Relaxed structures: Pbcn W2C(111) on R-3m As(0001)

3 cells of W2C(111) on 12 of As(0001), with [1-10] along [1-210]; the film is strained by +3.4% and −3.0% in the plane and −0.1% along its normal. The learned potential PET-MAD placed the film on the substrate, for up to three pairs of terminations. DFT then relaxed up to 6 Å on each side of the interface, with the rest of the substrate held and the rest of the film rigid, and the same atoms of each slab alone.

The interface (96 As, 48 C and 96 W atoms), relaxed in r2SCAN+rVV10:
240
Lattice="-7.5307 0 0 0 -19.5653 0 0 0 38.4" pbc="T T F"
As -7.526 -19.562 6.502
As -3.76 -19.562 6.502
As -5.643 -16.301 6.502
As -1.878 -16.301 6.502
As -7.526 -13.04 6.502
As -3.76 -13.04 6.502
As -5.643 -9.78 6.502
As -1.878 -9.78 6.502
As -7.526 -6.519 6.502
As -3.76 -6.519 6.502
As -5.643 -3.258 6.502
As -1.878 -3.258 6.502
As -5.644 -18.475 7.796
As -1.879 -18.475 7.796
As -7.527 -15.214 7.796
As -3.761 -15.214 7.796
As -5.644 -11.953 7.796
As -1.879 -11.953 7.796
As -7.527 -8.693 7.796
As -3.761 -8.693 7.796
As -5.644 -5.432 7.796
As -1.879 -5.432 7.796
As -7.527 -2.171 7.796
As -3.761 -2.171 7.796
As -3.765 -17.391 10.094
As 0.001 -17.391 10.094
As -5.647 -14.13 10.094
As -1.882 -14.13 10.094
As -3.765 -10.87 10.094
As 0.001 -10.87 10.094
As -5.647 -7.609 10.094
As -1.882 -7.609 10.094
As -3.765 -4.348 10.094
As 0.001 -4.348 10.094
As -5.647 -1.087 10.094
As -1.882 -1.087 10.094
As -5.648 -16.304 11.374
As -1.883 -16.304 11.374
As -3.765 -13.043 11.374
As 0 -13.043 11.374
As -5.648 -9.783 11.374
As -1.883 -9.783 11.374
As -3.765 -6.522 11.374
As 0 -6.522 11.374
As -5.648 -3.261 11.374
As -1.883 -3.261 11.374
As -3.765 0 11.374
As 0 0 11.374
As -5.648 -18.478 13.665
As -1.883 -18.478 13.665
As -3.765 -15.217 13.665
As 0 -15.217 13.665
As -5.648 -11.957 13.665
As -1.883 -11.957 13.665
As -3.765 -8.696 13.665
As 0 -8.696 13.665
As -5.648 -5.435 13.665
As -1.883 -5.435 13.665
As -3.765 -2.174 13.665
As 0 -2.174 13.665
As -3.776 -10.84 14.937
As -5.646 -7.617 14.946
As -0.013 -4.339 14.95
As -3.761 -17.371 14.963
As -0.009 -17.382 14.972
As -5.661 -14.122 14.972
As -1.897 -14.136 14.964
As -0.002 -10.871 14.975
As -1.835 -7.558 15.017
As -3.752 -4.347 14.962
As -5.639 -1.089 14.965
As -1.864 -1.081 14.953
As -3.496 -19.427 17.21
As -0.042 -6.404 17.154
As -1.826 -3.249 17.247
As -5.648 -16.245 17.337
As -7.3 -19.488 17.356
As -5.518 -3.341 17.439
As -0.425 -13.123 17.496
As -4.168 -12.642 17.63
As -2.391 -9.605 17.577
As -3.862 -6.343 17.748
As -5.882 -9.687 17.906
As -1.992 -16.366 18.257
As -0.332 -8.432 18.417
As -3.665 -1.995 18.439
As -7.434 -2.141 18.466
As -5.302 -18.456 18.647
As -1.761 -5.373 18.615
As -1.628 -18.734 18.811
As -7.405 -15.216 18.845
As -4.375 -14.709 18.844
As -6.256 -11.89 18.802
As -2.236 -11.694 18.912
As -5.531 -5.115 19.183
As -3.586 -8.225 19.321
W -5.518 -9.416 20.587
W -3.06 -15.912 20.661
W -0.58 -2.903 20.808
C -5.107 -16.733 20.923
C -0.045 -10.182 20.893
C -2.582 -3.648 20.886
W -5.788 -14.793 20.97
W -0.724 -8.237 20.955
C -6.266 -3.562 21.02
W -3.216 -1.682 20.963
C -1.272 -16.666 21.121
C -3.779 -10.18 21.062
W -4.544 -18.655 21.293
W -6.915 -12.102 21.325
W -1.914 -5.56 21.316
C -2.61 -19.387 21.638
C -5.031 -12.91 21.597
W -1.956 -10.885 21.594
C -0.007 -6.367 21.567
W -4.461 -4.31 21.596
C -6.471 -19.373 21.695
W -7.01 -17.345 21.701
C -1.339 -12.852 21.692
C -3.856 -6.305 21.718
W -0.694 -14.784 22.006
W -3.155 -8.264 21.962
W -5.699 -1.746 21.981
W -3.262 -13.692 22.195
W -5.768 -7.183 22.182
W -0.797 -0.661 22.205
W -7.128 -4.643 22.741
W -2.172 -17.686 22.772
W -4.647 -11.156 22.754
W -4.547 -16.353 23.015
W -7.083 -9.826 22.987
W -2.097 -3.301 23.028
W -5.854 -13.68 23.522
W -0.827 -7.142 23.525
W -3.382 -0.674 23.55
W -5.95 -19.021 23.812
W -0.915 -12.48 23.802
W -3.442 -5.981 23.803
C -4.02 -14.487 23.991
C -0.276 -14.485 24.007
C -6.528 -7.973 23.968
C -2.773 -7.96 24.007
C -5.324 -1.453 24
C -1.52 -1.451 24.002
W -7.212 -16.507 24.229
W -2.185 -9.969 24.202
W -4.707 -3.453 24.212
W -2.181 -15.214 24.626
W -4.681 -8.696 24.593
W -7.211 -2.171 24.633
C -5.337 -17.19 24.782
C -1.582 -17.21 24.766
C -4.077 -10.687 24.753
C -0.317 -10.659 24.786
C -6.599 -4.168 24.756
C -2.837 -4.153 24.799
W -0.94 -19.209 24.993
W -3.431 -12.673 24.982
W -5.951 -6.166 24.992
W -3.485 -17.951 25.307
W -5.992 -11.423 25.295
W -0.971 -4.912 25.286
W -4.809 -15.383 25.77
W -7.305 -8.855 25.765
W -2.303 -2.341 25.782
W -7.287 -14.12 26.03
W -2.267 -7.598 26.03
W -4.777 -1.077 26.03
W -6.118 -18.073 26.531
W -1.097 -11.551 26.531
W -3.607 -5.029 26.531
W -1.121 -16.842 26.807
W -3.632 -10.32 26.807
W -6.142 -3.799 26.807
C -4.258 -18.824 27.042
C -0.5 -18.841 27.018
C -6.769 -12.302 27.042
C -3.01 -12.319 27.018
C -5.52 -5.797 27.018
C -1.748 -5.781 27.042
W -2.395 -14.32 27.246
W -4.905 -7.798 27.246
W -7.416 -1.276 27.246
W -2.4 -19.546 27.612
W -4.91 -13.024 27.612
W -7.421 -6.502 27.612
C -4.283 -15.028 27.821
C -0.519 -15.02 27.758
C -6.793 -8.506 27.821
C -3.029 -8.498 27.758
C -5.54 -1.976 27.758
C -1.773 -1.984 27.821
W -3.679 -17.038 28.062
W -6.189 -10.517 28.062
W -1.169 -3.995 28.062
W -6.202 -15.795 28.267
W -1.181 -9.273 28.267
W -3.692 -2.752 28.267
W -0.03 -13.21 28.81
W -2.54 -6.688 28.81
W -5.05 -0.166 28.81
W -7.499 -18.494 29.015
W -2.478 -11.972 29.015
W -4.989 -5.451 29.015
W -1.329 -15.88 29.531
W -3.839 -9.358 29.531
W -6.349 -2.837 29.531
W -3.928 -14.624 29.888
W -6.438 -8.102 29.888
W -1.418 -1.581 29.888
C -6.993 -16.671 30.026
C -1.972 -10.149 30.026
C -4.482 -3.628 30.026
C -3.255 -16.652 30.124
C -5.765 -10.13 30.124
C -0.745 -3.609 30.124
W -2.647 -18.712 30.299
W -5.157 -12.191 30.299
W -0.136 -5.669 30.299
W -5.149 -17.46 30.51
W -0.128 -10.938 30.51
W -2.638 -4.416 30.51
W -6.391 -14.794 30.822
W -1.371 -8.272 30.822
W -3.881 -1.75 30.822
C -4.501 -19.371 31.04
C -0.825 -19.439 30.979
C -3.335 -12.918 30.979
C -7.011 -12.849 31.04
C -5.845 -6.396 30.979
C -1.991 -6.327 31.04
W -1.444 -13.681 31.149
W -3.954 -7.16 31.149
W -6.464 -0.638 31.149
W -0.373 -17.558 31.598
W -2.884 -11.037 31.598
W -5.394 -4.515 31.598
W -2.405 -16.067 31.899
W -4.916 -9.545 31.899
W -7.426 -3.023 31.899

The strained slab of Pbcn W2C(111) alone (48 C and 96 W atoms), relaxed in r2SCAN+rVV10:
144
Lattice="-7.5307 0 0 0 -19.5653 0 0 0 25.6" pbc="T T F"
C -5.195 -16.783 7.247
C -0.174 -10.261 7.247
C -2.684 -3.739 7.247
W -3.201 -16.05 7.316
W -5.711 -9.529 7.316
W -0.69 -3.007 7.316
C -1.294 -16.655 7.366
C -3.805 -10.133 7.366
C -6.315 -3.611 7.366
W -5.802 -14.77 7.497
W -0.782 -8.248 7.497
W -3.292 -1.726 7.497
W -4.581 -18.696 7.861
W -7.091 -12.174 7.861
W -2.071 -5.652 7.861
C -2.617 -19.413 7.971
C -5.127 -12.891 7.971
C -0.106 -6.37 7.971
C -6.537 -19.405 8.085
W -7.059 -17.36 8.068
C -1.517 -12.883 8.085
W -2.039 -10.839 8.068
C -4.027 -6.362 8.085
W -4.549 -4.317 8.068
W -0.78 -14.836 8.404
W -3.29 -8.314 8.404
W -5.8 -1.792 8.404
W -3.366 -13.736 8.635
W -5.876 -7.214 8.635
W -0.856 -0.692 8.635
W -2.199 -17.709 9.167
W -4.709 -11.187 9.167
W -7.219 -4.665 9.167
W -4.661 -16.407 9.485
W -7.172 -9.885 9.485
W -2.151 -3.364 9.485
W -5.948 -13.807 9.953
W -0.928 -7.285 9.953
W -3.438 -0.763 9.953
W -6.005 -19.071 10.237
W -0.984 -12.549 10.237
W -3.494 -6.027 10.237
C -0.383 -14.555 10.439
C -4.089 -14.549 10.438
C -6.599 -8.027 10.438
C -2.893 -8.033 10.439
C -5.404 -1.511 10.439
C -1.579 -1.505 10.438
W -7.286 -16.559 10.633
W -2.266 -10.037 10.633
W -4.776 -3.515 10.633
W -2.264 -15.284 11.083
W -4.774 -8.762 11.083
W -7.284 -2.241 11.083
C -5.425 -17.254 11.248
C -1.656 -17.274 11.192
C -4.166 -10.752 11.192
C -0.405 -10.732 11.248
C -6.676 -4.231 11.191
C -2.915 -4.21 11.248
W -1.017 -19.271 11.433
W -3.527 -12.749 11.433
W -6.037 -6.228 11.433
W -3.56 -18.009 11.734
W -6.07 -11.487 11.734
W -1.05 -4.965 11.734
W -4.883 -15.434 12.22
W -7.394 -8.913 12.22
W -2.373 -2.391 12.22
W -7.363 -14.186 12.471
W -2.343 -7.664 12.471
W -4.853 -1.142 12.471
W -6.194 -18.138 12.972
W -1.173 -11.617 12.972
W -3.683 -5.095 12.972
W -1.198 -16.908 13.247
W -3.708 -10.386 13.247
W -6.218 -3.864 13.247
C -4.335 -18.89 13.482
C -0.576 -18.906 13.459
C -6.845 -12.368 13.482
C -3.087 -12.384 13.459
C -5.597 -5.863 13.459
C -1.824 -5.846 13.482
W -2.471 -14.385 13.687
W -4.981 -7.863 13.687
W -7.492 -1.342 13.687
W -4.987 -13.09 14.053
W -7.497 -6.568 14.053
W -2.477 -0.046 14.053
C -0.595 -15.085 14.198
C -3.106 -8.563 14.198
C -5.616 -2.042 14.198
C -4.359 -15.093 14.262
C -6.869 -8.572 14.262
C -1.849 -2.05 14.262
W -3.755 -17.104 14.503
W -6.266 -10.582 14.503
W -1.245 -4.061 14.503
W -6.278 -15.861 14.708
W -1.258 -9.339 14.708
W -3.768 -2.817 14.708
W -0.106 -13.275 15.251
W -2.616 -6.754 15.251
W -5.127 -0.232 15.251
W -0.044 -18.56 15.456
W -2.555 -12.038 15.456
W -5.065 -5.516 15.456
W -1.405 -15.946 15.971
W -3.915 -9.424 15.971
W -6.426 -2.902 15.971
W -4.004 -14.69 16.329
W -6.514 -8.168 16.329
W -1.494 -1.646 16.329
C -7.069 -16.737 16.467
C -2.049 -10.215 16.467
C -4.559 -3.693 16.467
C -3.331 -16.718 16.565
C -5.841 -10.196 16.565
C -0.821 -3.674 16.565
W -2.723 -18.778 16.74
W -5.233 -12.256 16.74
W -0.212 -5.734 16.74
W -5.225 -17.525 16.951
W -0.204 -11.003 16.951
W -2.715 -4.482 16.951
W -6.467 -14.859 17.263
W -1.447 -8.338 17.263
W -3.957 -1.816 17.263
C -0.901 -19.505 17.42
C -3.411 -12.983 17.42
C -5.921 -6.461 17.42
C -4.577 -19.436 17.481
C -7.088 -12.914 17.481
C -2.067 -6.393 17.481
W -1.52 -13.747 17.59
W -4.03 -7.225 17.59
W -6.54 -0.703 17.59
W -0.45 -17.624 18.039
W -2.96 -11.102 18.039
W -5.47 -4.58 18.039
W -2.482 -16.132 18.34
W -4.992 -9.611 18.34
W -7.502 -3.089 18.34
